Relaxed structures: YTi3Pd12

One point defect at a time was put into YTi3Pd12: Pd-on-Ti antisite (site 1 of 2); Pd vacancy (site 2 of 5). The perfect cell has 32 atoms. Its lattice was held, and the atoms relaxed.

A neutral Pd-on-Ti antisite (site 1 of 2) in YTi3Pd12 (P4/mmm), 32-atom cell, relaxed in r2SCAN:
{"group": "I4/mmm", "cell": {"a": 5.579, "c": 31.519}, "sites": [["Pd", "2a", 0, 0, 0], ["Pd", "4c", 0, 0.5, 0], ["Pd", "4d", 0, 0.5, 0.25], ["Pd", "8g", 0, 0.5, 0.122], ["Pd", "16m", 0.2473, 0.2473, 0.438], ["Pd", "16m", 0.2498, 0.2498, 0.3183], ["Ti", "2b", 0, 0, 0.5], ["Ti", "4e", 0, 0, 0.1238], ["Ti", "4e", 0, 0, 0.3803], ["Y", "4e", 0, 0, 0.2495]]}

A neutral Pd-on-Ti antisite (site 1 of 2) in YTi3Pd12 (P4/mmm), 32-atom cell, relaxed in PBEsol:
{"group": "I4/mmm", "cell": {"a": 5.538, "c": 31.301}, "sites": [["Pd", "2a", 0, 0, 0], ["Pd", "4c", 0, 0.5, 0], ["Pd", "4d", 0, 0.5, 0.25], ["Pd", "8g", 0, 0.5, 0.122], ["Pd", "16m", 0.2476, 0.2476, 0.4382], ["Pd", "16m", 0.25, 0.25, 0.3181], ["Ti", "2b", 0, 0, 0.5], ["Ti", "4e", 0, 0, 0.1236], ["Ti", "4e", 0, 0, 0.3797], ["Y", "4e", 0, 0, 0.2496]]}

A neutral Pd vacancy (site 2 of 5) in YTi3Pd12 (P4/mmm), 32-atom cell, relaxed in r2SCAN:
{"group": "I4/mmm", "cell": {"a": 5.579, "c": 31.519}, "sites": [["Pd", "2a", 0, 0, 0], ["Pd", "4e", 0, 0, 0.1195], ["Pd", "4e", 0, 0, 0.2501], ["Pd", "4e", 0, 0, 0.3804], ["Pd", "16m", 0.2463, 0.2463, 0.4419], ["Pd", "16m", 0.2498, 0.2498, 0.1804], ["Ti", "4c", 0, 0.5, 0], ["Ti", "8g", 0, 0.5, 0.1222], ["Y", "4d", 0, 0.5, 0.25]]}

A neutral Pd vacancy (site 2 of 5) in YTi3Pd12 (P4/mmm), 32-atom cell, relaxed in PBEsol:
{"group": "I4/mmm", "cell": {"a": 5.538, "c": 31.301}, "sites": [["Pd", "2a", 0, 0, 0], ["Pd", "4e", 0, 0, 0.1198], ["Pd", "4e", 0, 0, 0.2501], ["Pd", "4e", 0, 0, 0.3801], ["Pd", "16m", 0.2465, 0.2465, 0.4417], ["Pd", "16m", 0.2498, 0.2498, 0.1808], ["Ti", "4c", 0, 0.5, 0], ["Ti", "8g", 0, 0.5, 0.1223], ["Y", "4d", 0, 0.5, 0.25]]}
